Relaxed structures: Fm-3m NaF(100) on I-4 ZnIn2Te4(001)

8 cells of NaF(100) on 2 of ZnIn2Te4(001), with [011] along [010]; the film is strained by −4.3% and −4.3% in the plane and +1.6% along its normal. The learned potential PET-MAD placed the film on the substrate, for up to three pairs of terminations. DFT then relaxed up to 6 Å on each side of the interface, with the rest of the substrate held and the rest of the film rigid, and the same atoms of each slab alone.

The interface (64 F, 16 In, 64 Na, 32 Te and 8 Zn atoms), relaxed in r2SCAN+rVV10:
184
Lattice="0 6.1529 0 -12.3058 0 0 0 0 56" pbc="T T F"
Te -7.556 1.841 7.295
Te -10.901 4.318 7.3
Te -1.192 1.985 7.448
Te -4.968 4.168 7.443
In -3.076 6.149 7.794
Zn -9.231 3.079 8.902
In -6.428 0.038 8.997
In -12.042 6.115 8.999
Zn -3.082 3.077 9.098
Te -4.408 1.337 10.627
Te -1.75 4.812 10.627
Te -10.449 1.47 10.702
Te -8.009 4.682 10.706
In -6.153 3.076 12.071
In 0 3.076 12.071
Te -7.782 1.31 13.53
Te -1.629 1.31 13.53
Te -10.677 4.843 13.53
Te -4.524 4.843 13.53
Zn -6.153 0 15.167
Zn 0 0 15.167
In -9.229 3.076 15.167
In -3.077 3.076 15.167
Te -10.996 1.629 16.804
Te -4.843 1.629 16.804
Te -7.463 4.524 16.804
Te -1.31 4.524 16.804
In -9.229 0 18.263
In -3.077 0 18.263
Te -7.6 1.766 19.722
Te -1.447 1.766 19.722
Te -10.859 4.387 19.722
Te -4.705 4.387 19.722
In -6.153 0 21.358
In 0 0 21.358
Zn -9.229 3.076 21.358
Zn -3.077 3.076 21.358
Te -10.54 1.447 22.995
Te -4.387 1.447 22.995
Te -7.919 4.705 22.995
Te -1.766 4.705 22.995
In -6.153 3.076 24.454
In 0 3.076 24.454
Te -7.794 1.23 25.852
Te -1.687 1.335 25.86
Te -4.462 4.813 25.862
Te -10.66 4.915 25.858
In -9.228 3.069 27.386
Zn -5.996 0.049 27.484
Zn -0.154 6.101 27.485
In -3.073 3.073 27.642
Te -11.196 1.889 29.111
Te -7.26 4.254 29.105
Te -4.877 1.63 29.184
Te -1.268 4.517 29.185
In -9.236 6.138 29.522
F -9.243 6.108 31.729
Na -1.565 1.479 32.347
Na -10.806 1.516 32.427
Na -7.661 1.526 32.428
Na -4.614 1.482 32.409
Na -10.82 4.525 32.414
Na -7.675 4.537 32.419
Na -4.611 4.571 32.351
Na -1.561 4.57 32.414
F -9.24 3.026 32.457
F -6.152 3.034 32.523
F -3.087 3.026 32.477
F -0.025 3.017 32.522
F -12.272 6.104 32.461
F -6.207 6.101 32.459
F -3.088 6.102 32.532
F -10.748 1.466 34.742
F -7.729 1.465 34.735
Na -3.087 3.024 34.744
F -10.752 4.584 34.731
F -7.731 4.585 34.739
F -4.635 1.488 34.804
F -1.543 1.487 34.799
Na -9.24 3.026 34.771
Na -6.16 3.029 34.777
Na -0.015 3.021 34.776
F -4.631 4.563 34.799
F -1.54 4.562 34.805
Na -6.145 6.098 34.754
Na -3.087 6.102 34.776
Na -0.029 6.104 34.755
Na -9.241 6.101 34.938
Na -10.787 1.49 37.12
Na -7.693 1.49 37.118
Na -4.621 1.486 37.099
Na -1.554 1.486 37.097
F -9.24 3.024 37.085
F -6.172 3.025 37.107
F -3.087 3.024 37.121
F -0.002 3.024 37.107
Na -10.787 4.558 37.118
Na -7.693 4.559 37.119
Na -4.62 4.562 37.098
Na -1.554 4.562 37.099
F -9.24 6.1 37.147
F -6.174 6.1 37.101
F -3.087 6.101 37.127
F 0.001 6.101 37.102
F -10.778 1.485 39.438
F -7.701 1.485 39.438
F -4.625 1.485 39.438
F -1.548 1.485 39.438
Na -9.24 3.024 39.438
Na -6.163 3.024 39.438
Na -3.087 3.024 39.438
Na -0.01 3.024 39.438
F -10.778 4.562 39.438
F -7.701 4.562 39.438
F -4.625 4.562 39.438
F -1.548 4.562 39.438
Na -9.24 6.1 39.438
Na -6.163 6.1 39.438
Na -3.087 6.1 39.438
Na -0.01 6.1 39.438
Na -10.778 1.485 41.747
Na -7.701 1.485 41.747
Na -4.625 1.485 41.747
Na -1.548 1.485 41.747
F -9.24 3.024 41.747
F -6.163 3.024 41.747
F -3.087 3.024 41.747
F -0.01 3.024 41.747
Na -10.778 4.562 41.747
Na -7.701 4.562 41.747
Na -4.625 4.562 41.747
Na -1.548 4.562 41.747
F -9.24 6.1 41.747
F -6.163 6.1 41.747
F -3.087 6.1 41.747
F -0.01 6.1 41.747
F -10.778 1.485 44.056
F -7.701 1.485 44.056
F -4.625 1.485 44.056
F -1.548 1.485 44.056
Na -9.24 3.024 44.056
Na -6.163 3.024 44.056
Na -3.087 3.024 44.056
Na -0.01 3.024 44.056
F -10.778 4.562 44.056
F -7.701 4.562 44.056
F -4.625 4.562 44.056
F -1.548 4.562 44.056
Na -9.24 6.1 44.056
Na -6.163 6.1 44.056
Na -3.087 6.1 44.056
Na -0.01 6.1 44.056
Na -10.772 1.489 46.384
Na -7.695 1.489 46.384
Na -4.619 1.489 46.384
Na -1.542 1.489 46.384
F -9.232 3.028 46.375
F -6.155 3.028 46.375
F -3.079 3.028 46.375
F -0.002 3.028 46.375
Na -10.772 4.565 46.384
Na -7.695 4.565 46.384
Na -4.619 4.565 46.384
Na -1.542 4.565 46.384
F -9.232 6.104 46.375
F -6.155 6.104 46.375
F -3.079 6.104 46.375
F -0.002 6.104 46.375
F -10.776 1.484 48.735
F -7.699 1.484 48.735
F -4.623 1.484 48.735
F -1.546 1.484 48.735
Na -9.239 3.021 48.687
Na -6.162 3.021 48.687
Na -3.086 3.021 48.687
Na -0.009 3.021 48.687
F -10.776 4.56 48.735
F -7.699 4.56 48.735
F -4.623 4.56 48.735
F -1.546 4.56 48.735
Na -9.239 6.098 48.687
Na -6.162 6.098 48.687
Na -3.086 6.098 48.687
Na -0.009 6.098 48.687

The strained slab of Fm-3m NaF(100) alone (64 F and 64 Na atoms), relaxed in r2SCAN+rVV10:
128
Lattice="0 6.1529 0 -12.3058 0 0 0 0 30.24" pbc="T T F"
Na -10.776 1.476 7.003
Na -7.699 1.475 7.006
Na -4.623 1.476 7.001
Na -1.546 1.475 7.002
F -9.237 3.014 6.987
F -6.161 3.014 6.989
F -3.085 3.014 6.986
F -0.009 3.014 6.986
Na -10.776 4.552 7.002
Na -7.699 4.552 7.003
Na -4.623 4.552 7.007
Na -1.547 4.552 7.001
F -9.238 6.09 6.988
F -6.161 6.09 6.987
F -3.085 6.09 6.987
F -0.008 6.09 6.985
F -10.776 1.477 9.326
F -7.7 1.477 9.327
F -4.623 1.477 9.326
F -1.546 1.477 9.325
Na -9.238 3.016 9.32
Na -6.161 3.015 9.323
Na -3.085 3.015 9.317
Na -0.009 3.015 9.322
F -10.776 4.554 9.325
F -7.7 4.554 9.326
F -4.623 4.554 9.327
F -1.547 4.554 9.325
Na -9.239 6.092 9.322
Na -6.162 6.092 9.321
Na -3.085 6.092 9.324
Na -0.009 6.092 9.319
Na -10.777 4.555 11.65
Na -10.777 1.479 11.651
Na -7.701 1.479 11.651
Na -4.624 1.479 11.65
Na -1.547 1.479 11.65
F -9.239 3.017 11.651
F -6.162 3.017 11.652
F -3.086 3.017 11.65
F -0.009 3.017 11.651
Na -7.701 4.555 11.651
Na -4.624 4.555 11.651
Na -1.548 4.556 11.651
F -9.239 6.094 11.651
F -6.162 6.094 11.651
F -3.086 6.094 11.652
F -0.009 6.094 11.65
F -10.777 1.481 13.976
F -7.7 1.481 13.976
F -4.624 1.481 13.976
F -1.548 1.481 13.976
Na -9.239 3.019 13.976
Na -6.162 3.019 13.976
Na -3.086 3.019 13.976
Na -0.009 3.019 13.976
F -10.777 4.558 13.976
F -7.7 4.558 13.976
F -4.624 4.558 13.976
F -1.548 4.558 13.976
Na -9.239 6.096 13.976
Na -6.162 6.096 13.976
Na -3.086 6.096 13.976
Na -0.009 6.096 13.976
Na -10.777 1.481 16.286
Na -7.7 1.481 16.286
Na -4.624 1.481 16.286
Na -1.548 1.481 16.286
F -9.239 3.019 16.286
F -6.162 3.019 16.286
F -3.086 3.019 16.286
F -0.009 3.019 16.286
Na -10.777 4.558 16.286
Na -7.7 4.558 16.286
Na -4.624 4.558 16.286
Na -1.548 4.558 16.286
F -9.239 6.096 16.286
F -6.162 6.096 16.286
F -3.086 6.096 16.286
F -0.009 6.096 16.286
F -10.777 1.481 18.595
F -7.7 1.481 18.595
F -4.624 1.481 18.595
F -1.548 1.481 18.595
Na -9.239 3.019 18.595
Na -6.162 3.019 18.595
Na -3.086 3.019 18.595
Na -0.009 3.019 18.595
F -10.777 4.558 18.595
F -7.7 4.558 18.595
F -4.624 4.558 18.595
F -1.548 4.558 18.595
Na -9.239 6.096 18.595
Na -6.162 6.096 18.595
Na -3.086 6.096 18.595
Na -0.009 6.096 18.595
Na -10.771 1.485 20.922
Na -7.694 1.485 20.922
Na -4.618 1.485 20.922
Na -1.541 1.485 20.922
F -9.231 3.024 20.913
F -6.154 3.024 20.913
F -3.078 3.024 20.913
F -0.001 3.024 20.913
Na -10.771 4.561 20.922
Na -7.694 4.561 20.922
Na -4.618 4.561 20.922
Na -1.541 4.561 20.922
F -9.231 6.1 20.913
F -6.154 6.1 20.913
F -3.078 6.1 20.913
F -0.001 6.1 20.913
Na -9.238 3.017 23.225
Na -6.161 3.017 23.225
Na -3.085 3.017 23.225
Na -0.008 3.017 23.225
Na -9.238 6.093 23.225
Na -6.161 6.093 23.225
Na -3.085 6.093 23.225
Na -0.008 6.093 23.225
F -10.775 1.479 23.273
F -7.698 1.479 23.273
F -4.622 1.479 23.273
F -1.545 1.479 23.273
F -10.775 4.556 23.273
F -7.698 4.556 23.273
F -4.622 4.556 23.273
F -1.545 4.556 23.273
